Relaxed structures from a DFT study of these cases:
- bis(ethylcyclopentadienyl)ruthenium adsorbed on a full inhibitor layer of 3-hexyne (bound by hexyne + H* → C6H11*; 2.7 per nm²) on amorphous TiO2 with 4.1 OH per nm²
- the reaction O-[C6H11]* + Ru(EtCp)2 → O-Ru(EtCp)* + [C6H11]EtCp (Ru(EtCp)2 = bis(ethylcyclopentadienyl)ruthenium) at a full inhibitor layer of 3-hexyne (bound by hexyne + H* → C6H11*; 2.7 per nm²) on amorphous TiO2 with 4.1 OH per nm²
- the reaction O-H* + Ru(EtCp)2 → O-Ru(EtCp)* + EtCpH (Ru(EtCp)2 = bis(ethylcyclopentadienyl)ruthenium) at a full inhibitor layer of 3-hexyne (bound by hexyne + H* → C6H11*; 2.7 per nm²) on amorphous TiO2 with 4.1 OH per nm²
- bis(ethylcyclopentadienyl)ruthenium adsorbed on a full inhibitor layer of 3-hexyne (bound by hexyne + H* → C6H11*; 2.7 per nm²), less one molecule per cell, on amorphous TiO2 with 4.1 OH per nm²
- the reaction O-H* + Ru(EtCp)2 → O-Ru(EtCp)* + EtCpH (Ru(EtCp)2 = bis(ethylcyclopentadienyl)ruthenium) at a full inhibitor layer of 3-hexyne (bound by hexyne + H* → C6H11*; 2.7 per nm²), less one molecule per cell, on amorphous TiO2 with 4.1 OH per nm²
- the reaction O-[C6H11]* + Ru(EtCp)2 → O-Ru(EtCp)* + [C6H11]EtCp (Ru(EtCp)2 = bis(ethylcyclopentadienyl)ruthenium) at a full inhibitor layer of 3-hexyne (bound by hexyne + H* → C6H11*; 2.7 per nm²), less one molecule per cell, on amorphous TiO2 with 4.1 OH per nm²

They can include metastable forms and reference structures, such as a clean host or a free molecule. Learned potentials proposed many of the starting structures, and made any amorphous part.

A slab (C38H64O75RuTi36), relaxed in r2SCAN+rVV10 with the first 47 atoms held:
214
Lattice="13 0 0 -6.5 11.2583 0 0 0 32.5" pbc="T T F"
O 7.145 3.862 6
O -3.152 5.491 6.403
O 4.19 3.112 6.476
O 3.922 0.177 6.751
Ti 8.773 4.061 6.781
O -2.293 8.465 6.923
O 9.6 2.466 7.042
Ti 5.65 3.967 7.07
Ti -2.344 6.75 7.476
Ti 3.905 1.723 7.724
O 5.365 5.664 7.66
Ti -2.189 10.043 7.885
O -0.652 6.258 7.987
Ti 9.406 1.253 8.396
O 8.118 4.448 8.43
O 4.618 8.38 8.356
O 4.009 11.092 8.418
O 5.609 2.754 8.466
O 7.615 0.843 8.588
O 2.293 1.978 8.579
O -0.467 9.516 8.633
O -3.709 9.711 8.83
Ti 5.281 6.845 9.042
O 4.681 0.531 9.054
O -3.212 6.684 9.059
O 7.301 7.459 9.077
O 1.489 4.777 9.332
O 6.505 10.214 9.358
Ti 4.756 9.804 9.48
Ti 6.247 1.338 9.596
Ti 8.244 5.801 9.605
Ti 0.101 5.889 9.558
Ti -5.105 9.102 9.731
O 9.809 2.031 9.945
O 3.756 6.204 9.909
Ti 1.299 1.832 10.098
Ti 0.307 9.35 10.187
O 2.165 9.78 10.227
O -0.526 1.768 10.281
O 6.402 5.481 10.282
O 0.693 7.411 10.531
Ti 2.87 4.807 10.566
O -1.097 5.112 10.661
O 4.293 3.589 10.766
O 5.373 8.192 10.752
O -0.17 11.157 10.923
O 1.778 0.325 10.963
O 6.782 2.574 11.078
Ti 10.99 1.42 11.196
O 8.89 5.043 11.159
O 1.801 3.091 11.332
O -1.369 8.981 11.305
O 4.388 10.72 11.279
Ti 5.808 4.258 11.443
O -4.399 8.748 11.425
Ti -2.459 4.943 11.824
Ti 2.659 10.155 11.958
O 10.683 3.047 12.137
O 1.963 5.515 12.109
O 8.769 0.739 12.164
Ti 1.536 7.309 12.284
O 3.135 8.144 12.346
Ti -2.857 8.568 12.318
O 4.689 5.603 12.357
Ti 5.087 7.518 12.377
O 0.941 9.347 12.434
O -2.421 6.763 12.508
Ti -0.744 10.405 12.642
Ti 2.153 0.071 12.729
Ti 7.455 1.87 12.7
O -2.7 10.572 12.752
O 6.811 6.995 12.993
O 11.925 1.198 13.081
Ti 1.869 3.412 13.203
O 6.317 3.892 13.319
O 6.262 0.752 13.461
O 2.194 1.654 13.539
O 5.456 8.962 13.533
O -5.58 10.342 13.636
O -2.216 4.74 13.758
Ti -1.466 2.987 13.864
O 0.556 6.908 13.883
O 0.259 3.658 13.951
H 0.279 5.982 13.982
O -3.767 8.167 14.041
O 3.475 10.525 14.027
Ti 5.421 10.822 13.951
Ti 7.314 8.349 14.053
O -1.101 9.208 14.054
O 8.35 2.62 14.173
Ti 4.751 4.973 14.181
O 3.227 4.032 14.254
Ti -2.902 6.424 14.401
O 4.292 6.705 14.625
H 7.15 0.416 14.924
O 8.551 5.613 15.008
Ti 7.465 4.202 15.054
Ti -0.294 8.218 15.312
O 10.737 2.467 15.373
O 1.44 8.937 15.381
O -1.57 6.788 15.477
O 7.86 0.39 15.595
H 1.366 1.349 15.57
H -2.735 9.897 15.637
O 5.793 11.213 15.631
O 5.863 4.782 15.657
O 6.748 7.982 15.722
Ti 2.721 10.108 15.651
Ti 9.036 1.935 15.882
Ti 4.991 7.546 16.103
H 2.21 6.495 16.185
H -4.375 10.074 16.258
O 4 9.009 16.378
C -3.331 9.955 16.545
C 1.053 1.278 16.612
H -0.329 2.975 16.614
O 8.109 3.267 16.567
C 0.061 0.165 16.733
H -3.527 7.832 16.847
H 1.362 3.38 16.921
H 0.832 5.608 16.853
O 9.779 0.408 16.953
O -0.813 8.809 16.96
C 0.581 2.642 17.11
C 1.66 6.278 17.104
H -3.017 10.841 17.095
H 1.939 1.004 17.185
H 4.025 2.926 17.228
C -3.178 8.71 17.403
H 5.737 0.862 17.459
H 1.245 7.215 17.485
O 4.685 6.653 17.65
H 3.01 4.725 17.762
H 5.645 9.871 17.771
C 6.412 10.635 17.805
C -1.768 8.469 17.858
H 10.811 2.505 17.951
C 4.086 2.253 18.072
H 1.163 10.256 18.118
C 5 1.162 18.191
H 0.392 2.616 18.183
C 2.57 5.643 18.158
C 9.976 0.627 18.297
H -3.828 8.767 18.279
H 6.489 5.004 18.628
C 3.69 6.547 18.568
C 10.48 1.802 18.714
H 9.452 6.122 18.831
H 3.554 9.837 18.784
H -4.699 10.737 18.797
H 8.139 2.923 19.025
H 1.982 5.37 19.038
C -1.422 7.944 19.044
C -5.766 10.749 19.049
C 1.532 10.511 19.117
C 3.043 10.736 19.145
H -0.363 7.785 19.229
C 3.289 2.29 19.263
H 7.499 0.149 19.442
C 4.756 0.521 19.445
H 0.574 0.468 19.519
H 2.502 2.997 19.481
C 6.547 4.402 19.523
H 7.042 8.657 19.593
C 7.421 3.295 19.737
H -2.203 5.36 19.674
C 3.759 7.207 19.73
Ru 5.371 2.59 19.786
H -0.688 3.594 19.846
C -2.996 6.105 19.774
H 1.256 9.685 19.776
H -1.227 10.905 19.811
H 4.638 7.82 19.906
C 6.919 9.643 20.049
C 3.7 1.214 20.119
C 10.616 2.263 20.133
C -2.4 7.483 20.083
H -3.217 8.206 20.185
H 3.378 10.901 20.169
H 9.903 3.077 20.302
H 5.886 9.719 20.399
H -0.238 2.004 20.463
C -0.998 2.786 20.511
H 1.739 7.351 20.456
H 9.319 5.775 20.558
C 5.733 4.544 20.688
H 10.322 1.47 20.824
H 4.965 5.289 20.818
C 2.741 7.116 20.833
H -5.427 9.691 20.922
C 7.141 2.755 21.033
H -1.901 7.45 21.056
H 2.678 6.084 21.206
H 2.079 0.457 21.266
C 3.09 0.845 21.437
H 7.638 1.911 21.492
H -1.009 3.181 21.529
C 6.092 3.528 21.631
H 3.078 9.087 21.672
H -2.564 10.12 21.673
H 2.962 1.748 22.041
C 3.074 8.043 21.996
C -2.603 11.07 22.21
H 4.926 0.151 22.354
H 4.066 7.821 22.397
H 3.497 3.864 22.491
H 2.351 7.944 22.806
C 5.538 3.365 23.013
H 5.382 2.302 23.218
C 4.243 4.134 23.241
H 4.407 5.211 23.17
H -3.043 10.882 23.191
H 6.289 3.705 23.738
H 3.83 3.925 24.229

A slab (C38H64O75RuTi36), relaxed in r2SCAN+rVV10 with the first 47 atoms held:
214
Lattice="13 0 0 -6.5 11.2583 0 0 0 32.5" pbc="T T F"
O 7.145 3.862 6
O -3.152 5.491 6.403
O 4.19 3.112 6.476
O 3.922 0.177 6.751
Ti 8.773 4.061 6.781
O -2.293 8.465 6.923
O 9.6 2.466 7.042
Ti 5.65 3.967 7.07
Ti -2.344 6.75 7.476
Ti 3.905 1.723 7.724
O 5.365 5.664 7.66
Ti -2.189 10.043 7.885
O -0.652 6.258 7.987
Ti 9.406 1.253 8.396
O 8.118 4.448 8.43
O 4.618 8.38 8.356
O 4.009 11.092 8.418
O 5.609 2.754 8.466
O 7.615 0.843 8.588
O 2.293 1.978 8.579
O -0.467 9.516 8.633
O -3.709 9.711 8.83
Ti 5.281 6.845 9.042
O 4.681 0.531 9.054
O -3.212 6.684 9.059
O 7.301 7.459 9.077
O 1.489 4.777 9.332
O 6.505 10.214 9.358
Ti 4.756 9.804 9.48
Ti 6.247 1.338 9.596
Ti 8.244 5.801 9.605
Ti 0.101 5.889 9.558
Ti -5.105 9.102 9.731
O 9.809 2.031 9.945
O 3.756 6.204 9.909
Ti 1.299 1.832 10.098
Ti 0.307 9.35 10.187
O 2.165 9.78 10.227
O -0.526 1.768 10.281
O 6.402 5.481 10.282
O 0.693 7.411 10.531
Ti 2.87 4.807 10.566
O -1.097 5.112 10.661
O 4.293 3.589 10.766
O 5.373 8.192 10.752
O -0.17 11.157 10.923
O 1.778 0.325 10.963
O 6.787 2.573 11.07
Ti 10.988 1.421 11.199
O 8.894 5.038 11.156
O 1.805 3.084 11.337
O -1.386 8.99 11.264
O 4.388 10.721 11.28
Ti 5.808 4.256 11.444
O -4.378 8.768 11.428
Ti -2.46 4.952 11.832
Ti 2.658 10.149 11.964
O 10.69 3.053 12.137
O 1.962 5.513 12.103
O 8.766 0.737 12.168
Ti 1.525 7.299 12.286
Ti -2.827 8.575 12.334
O 4.69 5.597 12.372
Ti 5.082 7.512 12.369
O 3.13 8.134 12.352
O 0.934 9.361 12.441
O -2.445 6.763 12.526
Ti -0.756 10.435 12.605
Ti 2.134 0.067 12.726
Ti 7.461 1.882 12.699
O -2.697 10.62 12.738
O 6.81 6.99 12.99
O 11.891 1.187 13.108
Ti 1.842 3.396 13.205
O 6.327 3.871 13.308
O 6.253 0.759 13.449
O 5.441 8.942 13.535
O 2.129 1.639 13.567
O -5.599 10.329 13.62
O -2.259 4.737 13.778
Ti -1.497 2.993 13.877
O 0.224 3.679 13.937
O 0.524 6.901 13.858
O -1.181 9.118 13.912
H 0.273 5.969 13.971
Ti 7.308 8.349 14.045
O 3.454 10.464 14.024
Ti 5.401 10.801 13.961
O -3.782 8.177 14.065
O 8.373 2.614 14.167
O 3.219 4 14.232
Ti 4.738 4.951 14.192
Ti -2.941 6.431 14.431
O 4.288 6.665 14.69
H 7.153 0.415 14.846
O 8.531 5.607 15.043
Ti 7.463 4.17 15.054
Ti -0.393 8.254 15.266
O 10.725 2.44 15.395
O 7.862 0.356 15.517
O -1.602 6.805 15.509
O 1.364 8.856 15.501
H -3.25 10.278 15.497
Ti 2.684 10.032 15.645
O 5.851 4.715 15.651
O 6.75 8.007 15.726
O 5.783 11.127 15.651
H 1.447 1.276 15.762
Ti 9.024 1.886 15.887
H 0.039 2.257 16.037
H 5.276 0.361 16.123
H 3.813 1.349 16.119
Ti 5.02 7.532 16.131
O 3.962 8.962 16.395
C 0.706 1.54 16.523
C -3.039 10.508 16.55
C 4.315 0.515 16.616
O 8.054 3.209 16.56
O -1.099 9.116 16.705
C -0.106 0.309 16.789
O 9.734 0.292 16.914
H -4.002 10.662 17.041
C -2.37 9.304 17.146
H 0.43 5.087 17.158
H 1.988 3.063 17.315
H 2.405 7.047 17.513
H 4.521 0.803 17.649
C 1.39 2.229 17.691
O 4.899 6.637 17.7
H 10.897 2.287 17.818
H 8.19 6.446 17.845
H -0.066 6.651 17.814
H 5.532 10.015 17.812
H 0.708 10.486 17.778
H -4.969 8.972 17.885
C 6.187 10.875 17.918
H 5.021 3.463 17.991
C -2.905 8.419 17.999
C 0.241 5.637 18.084
C 9.672 0.66 18.231
H 2.056 1.559 18.23
H 6.352 4.55 18.337
C 2.647 6.281 18.25
H -2.269 7.587 18.292
H 0.668 2.635 18.401
C 3.947 5.999 18.431
C 10.292 1.802 18.583
H -0.606 5.168 18.589
C -4.294 8.432 18.553
H 6.954 0.681 18.739
C 5.503 4.038 18.787
C 8.178 7.018 18.776
C 0.893 10.938 18.753
C 1.482 5.675 18.971
H 2.824 9.994 18.999
H 10.056 4.476 19.064
H 7.15 7.03 19.143
C 2.384 10.995 19.102
H 1.725 4.667 19.318
C -6.313 11.152 19.307
C 4.53 5.033 19.417
H -5.224 11.055 19.358
H 3.878 2.003 19.495
H 5.87 3.34 19.542
H 8.524 3.745 19.506
H 8.795 6.489 19.506
H -4.312 8.971 19.51
H 0.352 10.346 19.493
H -0.026 0.925 19.598
H -2.164 10.61 19.674
C 9.567 3.849 19.813
C 10.252 2.483 19.909
H 3.721 4.51 19.931
H 1.246 6.258 19.873
H 9.017 0.033 20.143
H 6.247 9.164 20.055
H 5.059 5.614 20.183
C 3.586 1.364 20.313
H 11.281 2.628 20.263
C 6.056 10.207 20.322
H 4.973 10.344 20.363
C -2.66 11.22 20.416
H -2.103 8.405 20.54
H 9.751 1.867 20.658
H 7.346 1.858 20.781
H 9.599 4.372 20.771
H 6.459 10.382 21.321
C 2.888 1.775 21.489
C -2.071 8.482 21.628
C 6.922 1.63 21.747
H 2.552 2.776 21.713
C -3.192 10.753 21.663
H -4.17 8.882 21.864
H -1.107 8.919 21.9
Ru 4.854 1.006 22.04
H -2.121 7.471 22.036
H 0.819 10.693 21.982
C -3.215 9.339 22.155
C 2.723 0.625 22.32
C 6.903 0.349 22.381
H 6.123 3.608 22.423
C 6.272 2.557 22.616
H -3.206 9.347 23.25
H 2.23 0.604 23.281
C 6.243 0.472 23.646
C 5.854 1.845 23.783
H -0.511 9.684 24.128
H 5.332 2.273 24.625
C -0.423 10.639 24.656
H -2.535 10.935 25.01
H 0.495 10.569 25.254
C -1.614 10.829 25.586
H 5 0.466 26.199
H -1.721 9.978 26.26

A slab (C38H64O75RuTi36), relaxed in r2SCAN+rVV10 with the first 47 atoms held:
214
Lattice="13 0 0 -6.5 11.2583 0 0 0 32.5" pbc="T T F"
O 7.145 3.862 6
O -3.152 5.491 6.403
O 4.19 3.112 6.476
O 3.922 0.177 6.751
Ti 8.773 4.061 6.781
O -2.293 8.465 6.923
O 9.6 2.466 7.042
Ti 5.65 3.967 7.07
Ti -2.344 6.75 7.476
Ti 3.905 1.723 7.724
O 5.365 5.664 7.66
Ti -2.189 10.043 7.885
O -0.652 6.258 7.987
Ti 9.406 1.253 8.396
O 8.118 4.448 8.43
O 4.618 8.38 8.356
O 4.009 11.092 8.418
O 5.609 2.754 8.466
O 7.615 0.843 8.588
O 2.293 1.978 8.579
O -0.467 9.516 8.633
O -3.709 9.711 8.83
Ti 5.281 6.845 9.042
O 4.681 0.531 9.054
O -3.212 6.684 9.059
O 7.301 7.459 9.077
O 1.489 4.777 9.332
O 6.505 10.214 9.358
Ti 4.756 9.804 9.48
Ti 6.247 1.338 9.596
Ti 8.244 5.801 9.605
Ti 0.101 5.889 9.558
Ti -5.105 9.102 9.731
O 9.809 2.031 9.945
O 3.756 6.204 9.909
Ti 1.299 1.832 10.098
Ti 0.307 9.35 10.187
O 2.165 9.78 10.227
O -0.526 1.768 10.281
O 6.402 5.481 10.282
O 0.693 7.411 10.531
Ti 2.87 4.807 10.566
O -1.097 5.112 10.661
O 4.293 3.589 10.766
O 5.373 8.192 10.752
O -0.17 11.157 10.923
O 1.778 0.325 10.963
O 6.786 2.575 11.07
Ti 10.989 1.418 11.197
O 8.897 5.04 11.157
O 1.803 3.082 11.342
O -1.384 8.987 11.266
O 4.383 10.723 11.27
Ti 5.805 4.26 11.444
O -4.383 8.763 11.43
Ti -2.456 4.947 11.833
Ti 2.663 10.149 11.962
O 10.689 3.049 12.141
O 1.961 5.515 12.102
O 8.766 0.735 12.169
Ti 1.529 7.301 12.284
Ti -2.83 8.569 12.33
O 4.687 5.61 12.36
Ti 5.084 7.527 12.378
O 3.131 8.143 12.351
O 0.936 9.361 12.441
O -2.436 6.759 12.525
Ti -0.753 10.428 12.606
Ti 2.141 0.07 12.729
Ti 7.458 1.876 12.694
O -2.698 10.607 12.739
O 6.807 6.996 12.997
O 11.896 1.181 13.097
Ti 1.848 3.39 13.212
O 6.311 3.882 13.309
O 6.245 0.758 13.445
O 5.454 8.967 13.535
O 2.155 1.637 13.577
O -5.585 10.34 13.642
O -2.232 4.737 13.778
Ti -1.497 2.982 13.881
O 0.531 6.899 13.857
O -1.167 9.118 13.924
O 0.233 3.64 13.96
H 0.277 5.969 13.97
Ti 7.318 8.356 14.044
O 3.467 10.489 14.034
Ti 5.419 10.824 13.992
O -3.772 8.172 14.061
O 8.356 2.621 14.16
O 3.219 4.014 14.234
Ti 4.732 4.976 14.179
Ti -2.921 6.429 14.431
O 4.279 6.699 14.656
H 7.134 0.42 14.836
Ti 7.453 4.189 15.04
O 8.549 5.604 15.033
Ti -0.375 8.247 15.271
H -3.078 10.203 15.345
O 10.699 2.429 15.385
O 7.844 0.36 15.507
O -1.583 6.794 15.516
O 1.382 8.85 15.506
O 5.856 4.781 15.635
Ti 2.683 10.048 15.642
O 12.317 0.014 15.655
O 6.757 8.019 15.722
H 1.29 1.541 15.755
H 3.838 1.3 15.925
Ti 8.996 1.892 15.886
Ti 5.017 7.55 16.106
H 5.313 0.367 16.205
O 3.995 9.004 16.372
C -3.009 10.467 16.407
C 4.283 0.511 16.535
O 8.02 3.22 16.546
H -0.431 3.207 16.678
O -1.081 9.1 16.715
C -0.096 0.353 16.833
C 0.906 1.474 16.775
H -4.029 10.584 16.773
O 9.702 0.296 16.926
H 1.236 3.576 17.125
C -2.366 9.309 17.106
C 0.427 2.85 17.246
H 1.752 1.189 17.408
H 4.32 0.855 17.571
H 0.037 5.747 17.659
O 4.848 6.66 17.668
H 2.36 7.192 17.667
H 0.721 10.38 17.748
H 10.774 2.325 17.832
H 8.12 6.56 17.764
H 4.861 3.574 17.891
H -4.971 9.09 17.861
H 5.343 10.15 17.864
C 6.079 10.943 17.948
C -2.923 8.478 17.998
C 9.593 0.669 18.239
H 0.15 2.836 18.303
H 6.275 4.54 18.256
C 2.628 6.429 18.396
H -2.292 7.666 18.354
C 3.923 6.086 18.476
H 0.018 7.282 18.53
C -4.32 8.516 18.524
C 10.165 1.836 18.59
C 0.15 6.203 18.646
H 6.852 0.544 18.714
C 5.404 4.064 18.703
C 8.112 7.11 18.709
C 0.857 10.833 18.73
H 10.059 4.526 19.046
H 2.829 10.003 19.037
H 7.081 7.141 19.065
C 2.333 10.981 19.109
C 1.515 5.89 19.248
H 3.555 2.142 19.267
H -0.663 5.834 19.276
C -6.366 11.248 19.304
H -5.272 11.182 19.289
H 5.734 3.297 19.404
H 8.465 3.879 19.395
H 1.621 4.807 19.381
C 4.522 5.087 19.417
H 8.706 6.548 19.432
H -4.339 9.031 19.494
H 0.338 10.197 19.45
H -0.082 1.028 19.58
H -2.321 10.788 19.561
C 9.491 3.93 19.765
C 10.095 2.531 19.906
H 3.724 4.591 19.974
H 8.928 0.047 20.146
C 3.325 1.526 20.123
H 6.272 9.274 20.126
H 5.126 5.631 20.155
C 3.659 0.144 20.283
H 11.112 2.626 20.31
H 1.564 6.321 20.257
C 6.079 10.32 20.376
H -2.101 8.638 20.545
H 4.997 10.442 20.474
H 9.528 1.95 20.635
H 7.153 2.052 20.558
H 9.491 4.455 20.722
C 2.627 1.95 21.293
H 6.533 10.528 21.347
C 6.711 1.907 21.532
H 2.242 2.942 21.48
C -2.082 8.759 21.63
C -3.332 10.963 21.557
Ru 4.639 1.298 21.849
H -4.201 9.051 21.849
H -1.146 9.258 21.89
H 5.892 3.934 22.018
H 0.61 11.002 21.962
H -2.082 7.764 22.077
C -3.273 9.575 22.116
C 2.533 0.83 22.174
C 6.686 0.688 22.274
C 6.045 2.905 22.306
H 2.057 0.826 23.144
H -3.267 9.637 23.209
C 6.008 0.919 23.514
C 5.612 2.297 23.525
H -0.745 10.178 24.163
H 5.072 2.793 24.317
C -0.667 11.173 24.611
H 3.715 0.221 24.92
H 0.245 11.159 25.221
C 4.632 0.174 25.51
H 4.732 1.12 26.045
H -1.975 10.642 26.255

A slab (C24H46O75Ti36), relaxed in r2SCAN+rVV10 with the first 47 atoms held:
181
Lattice="13 0 0 -6.5 11.2583 0 0 0 30" pbc="T T F"
O 7.145 3.862 6
O -3.152 5.491 6.403
O 4.19 3.112 6.476
O 3.922 0.177 6.751
Ti 8.773 4.061 6.781
O -2.293 8.465 6.923
O 9.6 2.466 7.042
Ti 5.65 3.967 7.07
Ti -2.344 6.75 7.475
Ti 3.905 1.723 7.724
O 5.365 5.664 7.66
Ti -2.189 10.043 7.885
O -0.652 6.258 7.987
Ti 9.406 1.253 8.396
O 8.118 4.448 8.43
O 4.618 8.38 8.356
O 4.009 11.092 8.418
O 5.609 2.754 8.466
O 7.615 0.843 8.588
O 2.293 1.978 8.579
O -0.467 9.516 8.633
O -3.709 9.711 8.83
Ti 5.281 6.845 9.042
O 4.681 0.531 9.054
O -3.212 6.684 9.059
O 7.301 7.459 9.077
O 1.489 4.777 9.332
O 6.505 10.214 9.357
Ti 4.756 9.804 9.48
Ti 6.247 1.338 9.596
Ti 8.244 5.801 9.605
Ti 0.101 5.889 9.558
Ti -5.105 9.102 9.731
O 9.809 2.031 9.945
O 3.756 6.204 9.909
Ti 1.299 1.832 10.098
Ti 0.307 9.35 10.187
O 2.165 9.78 10.227
O -0.526 1.768 10.281
O 6.402 5.481 10.282
O 0.693 7.411 10.531
Ti 2.87 4.807 10.566
O -1.097 5.112 10.661
O 4.293 3.589 10.766
O 5.373 8.192 10.752
O -0.17 11.157 10.923
O 1.778 0.325 10.963
O 6.788 2.574 11.068
Ti 10.988 1.422 11.2
O 8.896 5.039 11.157
O 1.805 3.082 11.341
O -1.383 8.989 11.267
O 4.388 10.723 11.277
Ti 5.808 4.256 11.443
O -4.38 8.765 11.427
Ti -2.457 4.951 11.833
Ti 2.661 10.15 11.965
O 10.691 3.054 12.142
O 1.959 5.515 12.103
O 8.767 0.74 12.166
Ti 1.522 7.298 12.289
Ti -2.829 8.575 12.33
O 4.688 5.596 12.366
Ti 5.078 7.513 12.37
O 3.128 8.134 12.351
O 0.935 9.365 12.443
O -2.441 6.764 12.524
Ti -0.753 10.435 12.607
Ti 2.136 0.067 12.726
Ti 7.462 1.883 12.697
O -2.699 10.617 12.735
O 6.807 6.988 12.987
O 11.89 1.186 13.107
Ti 1.842 3.387 13.211
O 6.324 3.869 13.309
O 6.253 0.763 13.447
O 5.444 8.945 13.534
O 2.127 1.632 13.579
O -5.597 10.327 13.617
O -2.241 4.742 13.781
Ti -1.496 2.992 13.885
O 0.515 6.907 13.858
O -1.176 9.134 13.926
O 0.228 3.664 13.953
H 0.265 5.976 13.974
Ti 7.31 8.346 14.04
O 3.46 10.47 14.011
Ti 5.411 10.806 13.965
O -3.78 8.177 14.058
O 8.376 2.618 14.166
O 3.223 3.992 14.232
Ti 4.737 4.951 14.185
Ti -2.936 6.434 14.428
O 4.28 6.669 14.667
H 7.146 0.418 14.845
Ti 7.46 4.176 15.049
O 8.536 5.607 15.033
Ti -0.394 8.268 15.281
O 10.722 2.442 15.403
H -3.164 10.206 15.426
O 7.861 0.354 15.51
O -1.613 6.825 15.518
O 1.371 8.85 15.501
O 5.853 4.744 15.645
Ti 2.689 10.028 15.626
O 5.798 11.164 15.649
O 6.755 8.004 15.719
H 1.361 1.373 15.797
Ti 9.018 1.888 15.885
H 3.751 1.327 16.018
H 5.249 0.398 16.117
Ti 5.022 7.522 16.111
H -0.01 2.337 16.266
O 3.973 8.959 16.366
C -3.037 10.48 16.48
C 4.26 0.524 16.559
C 0.676 1.564 16.63
O 8.039 3.213 16.552
O -1.079 9.134 16.725
C -0.131 0.315 16.819
O 9.744 0.275 16.893
H -4.036 10.609 16.9
H 0.529 4.913 17.044
C -2.351 9.336 17.166
H 2.371 7.016 17.417
H 2.059 2.957 17.487
H 4.402 0.841 17.595
H -0.123 6.457 17.599
O 4.87 6.636 17.682
H 8.197 6.644 17.657
C 1.452 2.111 17.818
H 5.479 9.984 17.754
H 0.464 10.937 17.769
H 10.809 2.29 17.897
C 0.25 5.485 17.932
C 6.12 10.844 17.916
H -4.896 9.138 18.04
H 4.716 3.351 18.13
C -2.85 8.519 18.104
C 9.587 0.63 18.202
H 2.127 1.371 18.245
H 6.143 4.37 18.236
C 2.605 6.276 18.182
H -0.587 4.975 18.416
C 3.902 6.014 18.406
H -2.18 7.743 18.47
C 10.151 1.784 18.603
H 0.79 2.47 18.607
C -4.243 8.498 18.638
C 8.193 7.078 18.66
C 5.313 3.962 18.811
H 2.556 9.932 18.76
C 0.748 11.13 18.803
C 1.433 5.659 18.88
H 7.164 7.061 19.022
C 2.253 10.954 19.022
H 6.942 0.891 19.051
H 10.09 4.462 19.132
H 8.447 3.86 19.273
H 1.709 4.694 19.312
H 8.793 6.437 19.309
C 6.524 11.089 19.342
C 4.47 5.078 19.428
H 0.185 10.436 19.429
H -5.389 11.047 19.456
H 5.717 3.312 19.591
H -0.272 0.836 19.656
H 1.113 6.289 19.721
H -4.262 8.897 19.662
C 9.423 3.867 19.761
C 9.96 2.445 19.926
H 3.662 4.663 20.03
H 6.171 9.048 19.978
H 5.098 5.67 20.105
H 2.497 11.089 20.077
H 4.793 10.119 20.216
C 5.883 10.061 20.268
H 10.921 2.485 20.456
H 9.282 1.864 20.555
H 9.33 4.368 20.726
H 6.183 10.216 21.305
